Relaxed structures from a DFT study of one Li atom on free-standing monolayer 1H-WSe2 with a vacancy of one W and three of its Se neighbours (cut from the upper face)

They can include metastable forms and reference structures, such as a clean host or a free molecule. Learned potentials proposed many of the starting structures, and made any amorphous part.

A slab (LiSe51W26, net moment 1 μB), relaxed in r2SCAN+rVV10:
78
Lattice="14.8463 8.5715 0 -14.8463 8.5715 0 0 0 17" pbc="T T F"
Se 1.671 4.817 6.723
Se -1.678 4.863 6.682
Se 9.834 7.587 6.719
Se 11.597 10.435 6.743
Se 0.03 1.862 6.763
Se -4.962 4.718 6.844
Se 4.92 4.724 6.817
Se -9.95 7.572 6.845
Se -3.333 7.631 6.819
Se 3.303 7.641 6.823
Se 6.574 7.614 6.83
Se -0.003 7.682 6.788
Se -11.614 10.357 6.823
Se -8.295 10.438 6.838
Se -4.982 10.454 6.829
Se -1.659 10.501 6.824
Se 1.651 10.511 6.836
Se -6.639 13.298 6.816
Se -3.307 13.294 6.769
Se 0.049 13.388 6.819
Se -6.625 7.585 6.858
Se 4.955 10.493 6.86
Se 8.267 10.475 6.854
Se 6.579 13.325 6.894
Se 3.287 13.382 6.86
Se -1.349 16.295 7.208
W 1.538 2.946 8.339
W -1.526 2.976 8.257
W 11.504 8.409 8.324
W -0.009 5.729 8.4
W -1.719 14.246 8.417
W -4.952 14.279 8.443
W 4.884 2.823 8.482
W -6.588 5.686 8.532
W -3.286 5.7 8.464
W 3.273 5.711 8.468
W 6.565 5.696 8.48
W -11.558 8.485 8.546
W -8.286 8.54 8.513
W 8.26 8.54 8.486
W -4.97 8.56 8.505
W -1.667 8.584 8.47
W 1.645 8.59 8.482
W 4.941 8.572 8.507
W -6.635 11.4 8.492
W -3.331 11.427 8.49
W 3.295 11.448 8.515
W 6.615 11.408 8.536
W 9.984 11.365 8.475
W -0.014 11.456 8.494
W 1.642 14.291 8.543
W 4.912 14.295 8.553
Se 1.196 16.45 9.571
Se -2.954 1.727 10.003
Se 3.092 1.917 10.093
Se -1.588 4.718 10.078
Se 1.568 4.75 10.097
Se 4.907 4.735 10.141
Se 8.238 4.757 10.125
Se -3.295 7.598 10.143
Se -0.015 7.608 10.111
Se 9.955 7.586 10.122
Se -1.666 10.481 10.147
Se -3.33 13.363 10.14
Se -4.887 4.695 10.151
Se -9.943 7.642 10.221
Se -6.608 7.603 10.182
Se 3.276 7.606 10.151
Se 6.601 7.599 10.154
Se 8.326 10.438 10.159
Se -8.308 10.469 10.157
Se -4.974 10.471 10.163
Se 1.624 10.487 10.159
Se 4.945 10.468 10.187
Se 3.231 13.345 10.208
Se 6.6 13.317 10.2
Se -0.092 13.408 10.157
Li -0.243 1.34 10.318

A slab (LiSe51W26, net moment 1 μB), relaxed in r2SCAN+rVV10:
78
Lattice="14.8463 8.5715 0 -14.8463 8.5715 0 0 0 17" pbc="T T F"
Se -3.239 1.869 6.533
Se 0.044 1.875 6.534
Se 1.687 4.834 6.516
Se -1.672 4.866 6.486
Se 9.848 7.594 6.512
Se -4.95 4.727 6.638
Se 4.934 4.731 6.609
Se -9.937 7.575 6.632
Se -3.323 7.636 6.615
Se 3.318 7.648 6.617
Se 6.587 7.62 6.624
Se 0.007 7.691 6.58
Se -11.601 10.355 6.606
Se -8.284 10.445 6.63
Se -4.972 10.461 6.622
Se -1.647 10.508 6.618
Se 1.664 10.516 6.628
Se 8.279 10.479 6.646
Se -6.626 13.306 6.609
Se -3.294 13.301 6.56
Se 0.065 13.397 6.607
Se 3.3 13.385 6.649
Se -6.614 7.592 6.65
Se 4.97 10.499 6.651
Se 6.593 13.33 6.683
Se -1.336 16.305 7.011
W -1.504 2.967 8.045
W 1.549 2.95 8.111
W 11.517 8.423 8.117
W 0.002 5.743 8.192
W -1.702 14.248 8.207
W -4.939 14.286 8.236
W -4.851 2.802 8.268
W 4.892 2.828 8.27
W -9.921 5.727 8.34
W -6.578 5.693 8.325
W -3.28 5.708 8.263
W 3.291 5.719 8.262
W 6.578 5.702 8.274
W -11.559 8.478 8.331
W -8.276 8.547 8.303
W 8.273 8.545 8.279
W -4.961 8.568 8.299
W -1.656 8.591 8.264
W 1.657 8.597 8.275
W 4.956 8.58 8.301
W -6.624 11.407 8.284
W -3.32 11.434 8.282
W 6.628 11.414 8.328
W 0.001 11.465 8.284
W 3.309 11.452 8.306
W 1.657 14.31 8.33
Se -13.669 7.904 9.324
Se -2.95 1.741 9.783
Se 3.093 1.909 9.873
Se -4.883 4.701 9.947
Se -1.577 4.731 9.873
Se 4.922 4.737 9.933
Se 1.582 4.76 9.887
Se 8.252 4.764 9.918
Se -3.287 7.609 9.939
Se -0.003 7.62 9.905
Se 3.291 7.616 9.944
Se 6.614 7.605 9.948
Se 9.969 7.594 9.915
Se -8.3 10.475 9.947
Se -1.653 10.491 9.938
Se -3.315 13.371 9.931
Se -0.073 13.422 9.946
Se -9.938 7.646 10.008
Se -6.6 7.611 9.974
Se 8.339 10.445 9.952
Se -4.964 10.48 9.956
Se 1.637 10.496 9.95
Se 4.958 10.476 9.98
Se 6.61 13.323 9.991
Se 3.242 13.355 9.995
Li -0.057 2.507 10.514

A slab (LiSe51W26, net moment 1 μB), relaxed in r2SCAN+rVV10:
78
Lattice="14.8463 8.5715 0 -14.8463 8.5715 0 0 0 17" pbc="T T F"
Se -1.654 4.79 6.132
Se 9.839 7.61 6.112
Se 11.567 10.461 6.115
Se -3.324 13.278 6.131
Se -4.945 4.747 6.241
Se 4.929 4.747 6.223
Se 1.684 4.764 6.169
Se -3.305 7.627 6.221
Se 0.01 7.639 6.219
Se 3.303 7.64 6.229
Se 6.579 7.63 6.215
Se -11.558 10.387 6.216
Se -8.269 10.456 6.232
Se -4.96 10.455 6.223
Se -1.632 10.498 6.22
Se 1.656 10.511 6.239
Se 8.262 10.497 6.238
Se -6.636 13.31 6.192
Se 0.081 13.426 6.248
Se -8.252 4.774 6.281
Se -9.948 7.594 6.256
Se -6.612 7.603 6.251
Se 4.952 10.504 6.259
Se 3.313 13.395 6.253
Se -1.493 16.212 6.335
Se 0.077 1.587 6.639
W -1.612 2.899 7.727
W 11.527 8.486 7.694
W 1.68 2.915 7.823
W 0.007 5.686 7.846
W -4.95 14.283 7.814
W -1.781 14.306 7.753
W -4.873 2.816 7.87
W 4.924 2.843 7.892
W -9.91 5.734 7.948
W -6.578 5.706 7.924
W -3.272 5.709 7.878
W 3.286 5.727 7.889
W 6.586 5.716 7.87
W -11.568 8.557 7.935
W -8.266 8.562 7.91
W -4.95 8.564 7.901
W -1.653 8.584 7.879
W 1.657 8.592 7.895
W 4.951 8.578 7.903
W 8.262 8.559 7.867
W -6.609 11.42 7.88
W -3.307 11.437 7.875
W 6.618 11.43 7.926
W 0.001 11.458 7.891
W 3.294 11.456 7.918
W 1.724 14.345 7.947
Se -13.621 7.871 9.113
Se 11.791 10.303 9.439
Se -1.607 4.688 9.501
Se 1.616 4.75 9.542
Se 4.942 4.762 9.545
Se 8.258 4.777 9.513
Se -0.005 7.598 9.524
Se 6.621 7.614 9.547
Se 9.978 7.601 9.477
Se -1.653 10.492 9.545
Se 8.319 10.453 9.548
Se -3.327 13.392 9.513
Se -0.119 13.455 9.497
Se 3.21 1.921 9.563
Se -4.888 4.715 9.551
Se -8.224 4.761 9.595
Se -6.595 7.62 9.579
Se -3.284 7.607 9.552
Se 3.296 7.623 9.563
Se -9.939 7.667 9.599
Se -8.262 10.487 9.555
Se -4.949 10.487 9.55
Se 1.627 10.497 9.567
Se 4.957 10.474 9.577
Se 3.291 13.342 9.62
Li 1.551 14.717 10.888

A slab (LiSe51W26, net moment 1 μB), relaxed in r2SCAN+rVV10:
78
Lattice="14.8463 8.5715 0 -14.8463 8.5715 0 0 0 17" pbc="T T F"
Se -1.665 4.838 6.748
Se 9.783 7.584 6.713
Se 8.185 4.732 6.836
Se 1.668 4.78 6.814
Se 11.57 10.455 6.767
Se -3.333 13.294 6.775
Se 4.908 4.748 6.867
Se -8.263 4.779 6.937
Se -4.954 4.751 6.885
Se -9.953 7.591 6.911
Se -6.62 7.606 6.9
Se -3.318 7.647 6.867
Se 6.554 7.635 6.857
Se -0.001 7.669 6.859
Se 3.286 7.651 6.873
Se -11.585 10.378 6.892
Se -8.29 10.455 6.882
Se -4.972 10.467 6.868
Se -1.641 10.524 6.866
Se 1.647 10.536 6.885
Se 4.948 10.513 6.9
Se 8.26 10.505 6.88
Se 3.301 13.408 6.909
Se 0.071 13.464 6.908
Se -1.552 16.215 6.916
Se 0.049 1.643 7.191
W 11.445 8.427 8.316
W -1.585 2.982 8.36
W 9.876 5.717 8.45
W -1.809 14.325 8.42
W -4.866 2.817 8.505
W 1.626 2.941 8.473
W 4.909 2.854 8.543
W -3.279 5.72 8.518
W -0.009 5.714 8.484
W 3.27 5.733 8.535
W 6.563 5.72 8.512
W -4.961 8.578 8.547
W -1.665 8.607 8.522
W 1.645 8.613 8.536
W 4.935 8.59 8.544
W 8.253 8.559 8.5
W -6.628 11.419 8.526
W -3.32 11.459 8.521
W -0.013 11.49 8.538
W -9.923 5.734 8.609
W -6.58 5.708 8.574
W -11.538 8.539 8.62
W -8.273 8.561 8.562
W 6.615 11.427 8.572
W 3.297 11.469 8.563
W 1.731 14.332 8.638
Li 14.083 8.79 9.274
Se -13.477 7.79 9.912
Se 9.94 7.588 10.132
Se 11.841 10.265 10.052
Se 3.184 1.945 10.204
Se -4.886 4.711 10.194
Se -1.615 4.729 10.158
Se -8.229 4.757 10.246
Se 1.59 4.773 10.191
Se 4.925 4.772 10.194
Se 8.237 4.779 10.153
Se -6.595 7.623 10.228
Se -3.293 7.622 10.193
Se -0.015 7.624 10.167
Se 3.279 7.637 10.204
Se 6.605 7.623 10.183
Se -8.278 10.491 10.206
Se -4.961 10.499 10.196
Se -1.661 10.518 10.191
Se 1.617 10.52 10.209
Se 4.951 10.481 10.225
Se 8.327 10.451 10.185
Se -3.351 13.408 10.167
Se -0.128 13.481 10.153
Se -9.915 7.659 10.276
Se 3.273 13.333 10.287

A slab (LiSe51W26, net moment 1 μB), relaxed in r2SCAN+rVV10:
78
Lattice="14.8463 8.5715 0 -14.8463 8.5715 0 0 0 17" pbc="T T F"
Li -1.484 0.861 6.027
Se -3.246 1.873 7.509
Se 1.697 4.814 7.519
Se -1.658 4.871 7.455
Se 9.798 7.572 7.454
Se -3.321 13.265 7.517
Se -4.949 4.744 7.607
Se 4.937 4.741 7.598
Se -9.939 7.594 7.62
Se -6.61 7.595 7.629
Se -3.314 7.635 7.603
Se 3.315 7.647 7.605
Se 6.577 7.624 7.603
Se 0.016 7.676 7.579
Se -11.554 10.398 7.575
Se -8.265 10.443 7.611
Se -4.965 10.448 7.605
Se -1.637 10.496 7.598
Se 1.67 10.507 7.611
Se 4.964 10.498 7.63
Se 8.263 10.486 7.607
Se -6.641 13.29 7.578
Se 0.064 13.379 7.575
Se 3.301 13.381 7.62
Se 0.082 1.762 7.74
Se -8.258 4.768 7.66
Se -1.491 16.187 7.727
W -1.504 3.014 9.045
W 11.485 8.366 9.044
W 1.649 2.952 9.148
W -1.735 14.241 9.146
W -4.872 2.813 9.225
W -3.266 5.699 9.243
W 0.004 5.723 9.193
W 8.277 8.551 9.243
W -4.955 14.277 9.192
W -9.931 5.734 9.314
W -6.575 5.698 9.299
W 3.291 5.727 9.257
W 6.585 5.705 9.253
W -11.566 8.545 9.295
W -8.265 8.549 9.286
W -4.958 8.561 9.284
W -1.648 8.588 9.253
W 1.664 8.597 9.267
W 4.953 8.584 9.284
W -9.923 11.406 9.259
W -6.613 11.403 9.266
W -3.314 11.429 9.257
W 6.624 11.417 9.299
W 0.008 11.462 9.258
W 3.31 11.455 9.286
W 1.664 14.316 9.294
Se -13.724 7.923 10.176
Se -2.966 1.711 10.704
Se 3.161 1.927 10.894
Se -4.879 4.693 10.918
Se -1.58 4.709 10.878
Se 4.936 4.748 10.92
Se 1.599 4.757 10.893
Se -3.281 7.599 10.923
Se 0.003 7.611 10.896
Se 3.297 7.621 10.938
Se 6.625 7.614 10.923
Se 9.979 7.584 10.877
Se 8.343 10.45 10.918
Se -8.276 10.471 10.936
Se -4.951 10.477 10.938
Se -1.644 10.495 10.92
Se 1.64 10.503 10.936
Se -6.59 13.335 10.896
Se -3.321 13.38 10.892
Se -0.09 13.444 10.892
Se -8.242 4.758 10.962
Se -6.598 7.605 10.96
Se -9.957 7.659 10.973
Se 4.961 10.483 10.96
Se 3.235 13.364 10.973

A slab (LiSe51W26, net moment 1 μB), relaxed in r2SCAN+rVV10:
78
Lattice="14.8463 8.5715 0 -14.8463 8.5715 0 0 0 17" pbc="T T F"
Li -1.418 0.979 6.046
Se 9.803 7.583 7.425
Se -1.655 4.837 7.456
Se 1.686 4.785 7.515
Se 11.571 10.448 7.474
Se -6.65 13.292 7.535
Se -3.335 13.253 7.46
Se -1.581 16.135 7.506
Se 4.929 4.744 7.575
Se -8.257 4.771 7.632
Se -4.95 4.756 7.584
Se -9.944 7.595 7.601
Se -6.613 7.599 7.602
Se -3.31 7.633 7.576
Se 3.309 7.641 7.581
Se 6.577 7.627 7.569
Se 0.014 7.657 7.565
Se -11.556 10.396 7.558
Se -8.271 10.446 7.583
Se -4.967 10.445 7.57
Se -1.631 10.495 7.562
Se 1.668 10.507 7.58
Se 4.962 10.498 7.601
Se 8.26 10.495 7.579
Se 0.071 13.401 7.554
Se 3.311 13.381 7.585
Se 0.081 1.627 7.933
W 11.512 8.385 8.997
W -1.553 2.975 9.058
W -4.956 14.275 9.139
W -1.775 14.285 9.07
W -4.878 2.824 9.203
W 1.679 2.936 9.165
W -3.27 5.707 9.225
W 0.003 5.707 9.189
W 3.287 5.727 9.24
W 6.587 5.71 9.22
W -1.651 8.59 9.227
W 1.661 8.598 9.242
W 8.278 8.555 9.207
W -9.923 11.41 9.24
W -6.612 11.41 9.23
W -3.31 11.434 9.213
W 0.007 11.468 9.222
W -6.579 5.703 9.274
W -11.566 8.556 9.279
W -8.265 8.553 9.26
W -4.956 8.563 9.254
W 4.954 8.583 9.254
W 6.622 11.421 9.271
W 3.307 11.456 9.256
W 1.703 14.327 9.273
W 4.918 14.301 9.289
Se 1.142 16.462 10.217
Se 11.828 10.27 10.703
Se 9.996 7.58 10.82
Se -3.316 13.398 10.839
Se -0.113 13.475 10.823
Se 3.192 1.921 10.902
Se -4.886 4.704 10.897
Se -1.599 4.707 10.863
Se -8.24 4.758 10.938
Se 1.608 4.761 10.891
Se 4.943 4.756 10.896
Se 8.264 4.771 10.856
Se -6.598 7.612 10.933
Se -3.283 7.609 10.9
Se -0.001 7.613 10.874
Se 3.298 7.627 10.913
Se 6.632 7.616 10.89
Se -9.952 7.657 10.946
Se -8.266 10.478 10.907
Se -4.946 10.488 10.9
Se -1.644 10.508 10.885
Se 1.632 10.512 10.906
Se 4.959 10.482 10.929
Se 8.336 10.451 10.889
Se 3.242 13.356 10.954

A slab (LiSe51W26, net moment 1 μB), relaxed in r2SCAN+rVV10:
78
Lattice="14.8463 8.5715 0 -14.8463 8.5715 0 0 0 17" pbc="T T F"
Se -3.281 1.894 6.742
Se -1.661 4.832 6.726
Se 9.832 7.595 6.727
Se 4.918 4.731 6.848
Se 1.675 4.789 6.774
Se -3.315 7.64 6.845
Se 6.573 7.622 6.846
Se 0.004 7.669 6.832
Se -1.639 10.518 6.848
Se -6.639 13.305 6.832
Se -3.308 13.299 6.775
Se -4.954 4.743 6.869
Se -8.257 4.767 6.925
Se -9.949 7.572 6.895
Se -6.617 7.6 6.886
Se 3.3 7.639 6.855
Se -11.599 10.338 6.897
Se -8.288 10.447 6.868
Se -4.967 10.465 6.855
Se 1.655 10.525 6.867
Se 4.956 10.502 6.886
Se 8.261 10.489 6.869
Se 0.094 13.445 6.896
Se 3.314 13.401 6.895
Se 0.055 1.718 7.001
Se -1.455 16.239 7.008
W -1.593 2.957 8.332
W 11.491 8.473 8.332
W 1.57 2.95 8.418
W -1.767 14.307 8.419
W -4.868 2.81 8.494
W 4.907 2.84 8.524
W -3.273 5.711 8.494
W -0.001 5.712 8.45
W 3.274 5.714 8.51
W 6.57 5.708 8.501
W 9.9 5.716 8.451
W -8.273 8.553 8.549
W -4.955 8.571 8.53
W -1.659 8.599 8.5
W 1.652 8.6 8.514
W 4.946 8.576 8.53
W 8.263 8.55 8.494
W -6.622 11.412 8.515
W -3.311 11.45 8.51
W -0.007 11.472 8.524
W 3.303 11.459 8.548
W -9.914 5.723 8.6
W -6.576 5.701 8.56
W -11.533 8.471 8.623
W 6.621 11.416 8.56
W 1.742 14.322 8.622
Li -0.568 0.339 9.147
Se -13.434 7.755 9.989
Se -3.005 1.735 10.056
Se -1.598 4.716 10.122
Se 8.249 4.774 10.143
Se -0.01 7.613 10.142
Se 9.963 7.597 10.122
Se 3.144 1.929 10.152
Se -8.219 4.745 10.235
Se -4.88 4.708 10.178
Se 1.581 4.756 10.16
Se 4.923 4.754 10.177
Se -6.588 7.617 10.211
Se -3.284 7.611 10.172
Se 3.284 7.618 10.182
Se 6.613 7.61 10.173
Se 8.328 10.443 10.178
Se -8.283 10.484 10.191
Se -4.956 10.49 10.182
Se -1.656 10.502 10.176
Se 1.625 10.502 10.191
Se 4.955 10.467 10.211
Se -3.327 13.395 10.16
Se -0.097 13.453 10.153
Se -9.895 7.641 10.274
Se 3.28 13.32 10.273

A slab (LiSe51W26, net moment 1 μB), relaxed in r2SCAN+rVV10:
78
Lattice="14.8463 8.5715 0 -14.8463 8.5715 0 0 0 17" pbc="T T F"
Li -13.751 8.198 6.695
Se -3.281 1.898 6.79
Se 0.025 1.919 6.789
Se -1.685 4.849 6.761
Se 1.686 4.828 6.777
Se 9.844 7.6 6.79
Se -3.298 13.296 6.831
Se -4.959 4.734 6.912
Se 4.928 4.713 6.884
Se -9.92 7.559 6.925
Se -6.61 7.591 6.932
Se -3.319 7.635 6.89
Se 3.311 7.64 6.891
Se 6.578 7.613 6.894
Se 0.002 7.678 6.856
Se -11.619 10.318 6.895
Se -8.277 10.433 6.902
Se -4.967 10.457 6.901
Se -1.642 10.511 6.895
Se 1.661 10.512 6.902
Se 4.961 10.491 6.928
Se 8.257 10.474 6.915
Se -6.623 13.305 6.885
Se 0.082 13.414 6.888
Se 3.324 13.382 6.929
Se 6.598 13.323 6.963
Se -1.384 16.282 7.261
W -1.564 2.954 8.335
W 1.549 2.963 8.384
W 11.499 8.486 8.389
W -3.277 5.705 8.537
W -0.001 5.719 8.464
W 3.277 5.707 8.533
W 6.572 5.697 8.544
W -1.656 8.588 8.54
W 1.652 8.59 8.548
W -9.946 11.378 8.545
W 9.966 11.377 8.539
W -1.708 14.235 8.483
W -4.932 14.289 8.51
W -6.578 5.691 8.605
W -11.547 8.432 8.639
W -8.267 8.548 8.589
W 8.261 8.541 8.55
W -4.953 8.563 8.577
W 4.95 8.57 8.575
W -6.623 11.403 8.559
W -3.318 11.438 8.559
W 3.303 11.446 8.584
W 6.621 11.407 8.605
W 0.007 11.472 8.56
W 1.69 14.332 8.604
W 4.943 14.287 8.629
Se -13.622 7.889 9.73
Se -3.003 1.778 10.07
Se 3.095 1.918 10.141
Se -1.58 4.701 10.143
Se -4.882 4.702 10.223
Se 1.572 4.732 10.161
Se 4.914 4.723 10.2
Se 8.251 4.766 10.188
Se -3.279 7.602 10.217
Se -0.006 7.6 10.176
Se 3.282 7.601 10.217
Se 6.607 7.595 10.222
Se 9.971 7.607 10.179
Se 8.324 10.437 10.229
Se -8.295 10.475 10.229
Se -4.96 10.479 10.232
Se -1.647 10.493 10.212
Se 1.632 10.488 10.227
Se -3.316 13.373 10.211
Se -0.063 13.434 10.219
Se -9.908 7.629 10.305
Se -6.589 7.608 10.257
Se 4.95 10.465 10.257
Se 3.252 13.346 10.275
Se 6.622 13.309 10.278

A slab (LiSe51W26, net moment 1 μB), relaxed in r2SCAN+rVV10:
78
Lattice="14.8463 8.5715 0 -14.8463 8.5715 0 0 0 17" pbc="T T F"
Se -1.663 4.717 6.724
Se 1.651 4.75 6.695
Se -3.309 7.628 6.743
Se 3.294 7.635 6.742
Se -0.01 7.654 6.722
Se -4.947 4.742 6.773
Se 4.923 4.723 6.77
Se 8.253 4.764 6.811
Se -9.964 7.568 6.838
Se -6.624 7.615 6.783
Se 6.594 7.61 6.767
Se 9.923 7.587 6.787
Se 11.602 10.373 6.78
Se -8.3 10.467 6.799
Se -4.966 10.497 6.777
Se 4.944 10.504 6.782
Se 8.263 10.472 6.787
Se -1.647 10.563 6.77
Se 1.63 10.566 6.776
Se 6.578 13.339 6.824
Se -3.274 13.405 6.819
Se -11.638 10.295 6.858
Se 3.28 13.426 6.856
Se 0.038 13.655 6.929
Se 0.022 1.406 7.266
W -4.908 2.843 8.439
W -1.588 2.872 8.395
W 1.528 2.929 8.361
W -3.283 5.711 8.416
W -0.004 5.711 8.371
W 3.269 5.712 8.41
W 6.564 5.707 8.44
W -4.951 8.574 8.425
W -1.658 8.603 8.395
W 1.639 8.602 8.395
W 4.939 8.573 8.422
W 8.246 8.552 8.44
W -3.319 11.457 8.449
W 4.88 2.842 8.454
W -9.895 5.713 8.535
W -6.582 5.709 8.452
W 9.908 5.729 8.489
W 11.475 8.547 8.515
W -8.267 8.558 8.466
W -6.627 11.416 8.455
W 6.61 11.416 8.46
W -0.011 11.515 8.46
W 3.301 11.454 8.462
W -11.507 8.433 8.614
W -1.749 14.288 8.61
W 1.776 14.313 8.663
Se 13.411 7.806 9.735
Se -0.01 7.626 10.037
Se -3.188 1.937 10.109
Se 3.125 1.923 10.103
Se -8.197 4.736 10.144
Se -4.912 4.755 10.098
Se -1.595 4.761 10.072
Se 1.586 4.774 10.074
Se 4.896 4.76 10.097
Se 8.21 4.757 10.114
Se -6.576 7.62 10.108
Se -3.281 7.624 10.071
Se 3.268 7.625 10.067
Se 6.573 7.614 10.098
Se -8.302 10.484 10.115
Se -4.965 10.464 10.105
Se -1.648 10.487 10.085
Se 1.62 10.483 10.088
Se 4.952 10.453 10.109
Se 8.282 10.467 10.104
Se -13.176 7.636 10.208
Se -9.825 7.62 10.221
Se 9.866 7.641 10.167
Se -3.343 13.298 10.209
Se 3.356 13.262 10.238
Se 0.002 13.354 10.209
Li 0.219 1.136 10.305

A slab (LiSe51W26, net moment 1 μB), relaxed in r2SCAN+rVV10:
78
Lattice="14.8463 8.5715 0 -14.8463 8.5715 0 0 0 17" pbc="T T F"
Se -1.672 4.752 6.728
Se 1.668 4.753 6.727
Se -4.941 4.731 6.808
Se 4.937 4.729 6.808
Se -9.939 7.565 6.84
Se -6.609 7.608 6.817
Se -3.305 7.63 6.788
Se 3.302 7.63 6.789
Se 6.605 7.608 6.816
Se 9.935 7.568 6.838
Se -0.002 7.653 6.765
Se -11.604 10.331 6.847
Se 11.599 10.337 6.843
Se -8.269 10.46 6.823
Se -4.951 10.495 6.826
Se 4.948 10.495 6.827
Se 8.265 10.461 6.823
Se -1.639 10.563 6.82
Se 1.637 10.563 6.821
Se -6.589 13.33 6.856
Se 6.586 13.33 6.857
Se -3.285 13.402 6.876
Se 3.285 13.402 6.877
Se 0.003 13.673 6.94
Se -0.002 1.628 7.02
Li 0.014 16.477 7.845
W -1.578 2.917 8.38
W 1.571 2.919 8.378
W -0.002 5.696 8.401
W -1.651 8.599 8.439
W 1.648 8.598 8.44
W -9.901 5.717 8.549
W -6.574 5.704 8.485
W -3.273 5.704 8.451
W 3.27 5.704 8.451
W 6.571 5.704 8.484
W 9.901 5.718 8.545
W -8.262 8.552 8.489
W -4.947 8.569 8.469
W 4.944 8.568 8.47
W 8.259 8.552 8.488
W -9.934 11.402 8.475
W -6.618 11.409 8.498
W 6.615 11.409 8.499
W 9.931 11.403 8.475
W -3.311 11.454 8.503
W -0.002 11.523 8.504
W 3.308 11.454 8.505
W -11.509 8.459 8.582
W 11.505 8.468 8.577
W -1.761 14.287 8.664
W 1.763 14.286 8.667
Se -13.33 7.76 10.002
Se 13.338 7.768 9.98
Se -3.16 1.932 10.106
Se 3.155 1.93 10.105
Se -4.907 4.744 10.132
Se -1.587 4.743 10.105
Se 1.583 4.742 10.105
Se 4.903 4.744 10.132
Se -6.582 7.612 10.144
Se -3.276 7.615 10.113
Se -0.002 7.61 10.075
Se 3.272 7.614 10.113
Se 6.58 7.611 10.144
Se -1.633 10.483 10.13
Se 1.629 10.483 10.13
Se -8.204 4.742 10.168
Se 8.203 4.744 10.165
Se -9.863 7.629 10.225
Se 9.863 7.632 10.222
Se -8.29 10.467 10.151
Se -4.96 10.455 10.153
Se 4.957 10.454 10.154
Se 8.287 10.466 10.151
Se -3.352 13.292 10.269
Se 3.353 13.289 10.273
Se 0 13.356 10.256

A slab (LiSe51W26, net moment 1 μB), relaxed in r2SCAN+rVV10:
78
Lattice="14.8463 8.5715 0 -14.8463 8.5715 0 0 0 17" pbc="T T F"
Se -0.001 1.943 6.736
Se -3.27 1.894 6.809
Se 3.27 1.894 6.809
Se -1.672 4.883 6.766
Se 1.671 4.882 6.766
Se -9.795 7.579 6.795
Se 9.793 7.579 6.794
Se -3.378 13.263 6.801
Se 0 13.35 6.807
Se 3.377 13.263 6.802
Se -4.927 4.728 6.919
Se 4.927 4.728 6.919
Se -6.569 7.596 6.937
Se -3.305 7.649 6.928
Se 3.305 7.649 6.928
Se 6.568 7.596 6.937
Se 0 7.705 6.898
Se -8.279 10.455 6.926
Se -4.978 10.454 6.936
Se -1.645 10.509 6.92
Se 1.645 10.509 6.92
Se 4.978 10.454 6.937
Se 8.279 10.455 6.926
Se -6.659 13.291 6.922
Se 6.659 13.291 6.922
Se -13.293 7.686 7.024
Se 13.291 7.685 7.021
W -1.534 2.989 8.333
W 1.535 2.988 8.334
W -11.463 8.433 8.386
W 11.462 8.431 8.384
W -1.782 14.272 8.381
W 1.782 14.272 8.381
W 0 5.732 8.487
W -9.98 11.372 8.55
W 9.98 11.372 8.549
W -4.956 14.278 8.524
W 4.956 14.278 8.524
W -6.558 5.689 8.595
W -3.265 5.707 8.559
W 3.265 5.707 8.559
W 6.557 5.689 8.595
W -8.259 8.533 8.579
W 8.259 8.533 8.579
W -4.947 8.564 8.611
W -1.653 8.609 8.585
W 1.653 8.609 8.585
W 4.947 8.565 8.611
W -6.635 11.397 8.597
W -3.319 11.449 8.576
W 3.318 11.449 8.576
W 6.634 11.397 8.597
W 0 11.514 8.552
Li -0.001 0.287 8.868
Se -2.958 1.742 10.057
Se 2.959 1.744 10.059
Se -0.001 13.667 10.097
Se -4.878 4.696 10.233
Se -1.569 4.703 10.167
Se 1.569 4.703 10.167
Se 4.878 4.697 10.233
Se -9.964 7.585 10.208
Se 0 7.612 10.214
Se 9.963 7.584 10.207
Se -8.331 10.444 10.242
Se 8.331 10.443 10.241
Se -1.633 10.546 10.236
Se 1.633 10.546 10.236
Se -6.601 13.326 10.23
Se 6.601 13.326 10.23
Se -3.287 13.402 10.198
Se 3.286 13.402 10.198
Se -6.604 7.596 10.264
Se -3.276 7.603 10.253
Se 3.275 7.603 10.253
Se 6.604 7.596 10.263
Se -4.956 10.484 10.263
Se 4.955 10.484 10.263

A slab (LiSe51W26, net moment 1 μB), relaxed in r2SCAN+rVV10:
78
Lattice="14.8463 8.5715 0 -14.8463 8.5715 0 0 0 17" pbc="T T F"
Se -13.147 7.59 6.481
Se -9.76 7.574 6.532
Se 3.406 13.236 6.533
Se -3.291 1.901 6.561
Se 3.261 1.884 6.568
Se -8.163 4.713 6.65
Se -1.672 4.853 6.569
Se 1.665 4.866 6.556
Se 9.809 7.593 6.57
Se -3.379 13.269 6.558
Se -0.001 13.375 6.568
Se -4.918 4.745 6.679
Se 4.914 4.737 6.688
Se 8.187 4.732 6.681
Se -6.559 7.613 6.686
Se 6.566 7.596 6.692
Se -3.296 7.659 6.692
Se -0.005 7.688 6.681
Se 3.295 7.651 6.696
Se 4.974 10.445 6.687
Se -8.285 10.476 6.678
Se -4.978 10.465 6.696
Se -1.646 10.519 6.689
Se 1.631 10.508 6.678
Se 8.278 10.458 6.679
Se 0.008 1.737 6.864
Se -1.496 16.269 6.871
W -1.612 2.96 8.148
W 1.557 2.999 8.146
W -11.5 8.392 8.068
W 11.478 8.489 8.149
W -1.814 14.294 8.15
W 1.826 14.333 8.07
W -9.861 5.693 8.243
W -4.879 2.817 8.312
W -6.561 5.699 8.341
W -3.271 5.73 8.335
W -0.002 5.724 8.286
W 3.262 5.721 8.339
W 9.889 5.711 8.287
W 8.249 8.539 8.336
W -8.254 8.552 8.32
W -9.988 11.374 8.31
W 3.314 11.443 8.321
W 6.631 11.404 8.341
W -3.324 11.458 8.341
W 0.002 11.534 8.312
W 6.555 5.694 8.356
W -4.946 8.576 8.37
W -1.654 8.619 8.357
W 1.648 8.615 8.355
W 4.947 8.567 8.37
W -6.637 11.408 8.355
Se -11.865 10.255 9.808
Se 0.035 13.715 9.812
Se -3.041 1.757 9.868
Se -9.96 7.572 9.92
Se 3.309 13.411 9.921
Se -4.896 4.717 9.994
Se -1.601 4.716 9.954
Se 1.587 4.722 9.97
Se 4.88 4.699 9.999
Se -8.24 4.757 9.974
Se 8.243 4.764 9.991
Se -6.61 7.606 10.012
Se -3.282 7.625 10.025
Se -0.004 7.622 9.991
Se 3.278 7.621 10.023
Se 6.602 7.6 10.025
Se 9.962 7.601 9.955
Se -8.332 10.452 9.994
Se -4.962 10.493 10.024
Se 4.955 10.492 10.012
Se 8.313 10.453 9.994
Se -1.631 10.567 10
Se 1.629 10.56 9.995
Se -3.296 13.407 9.971
Li -12.59 7.272 10.519
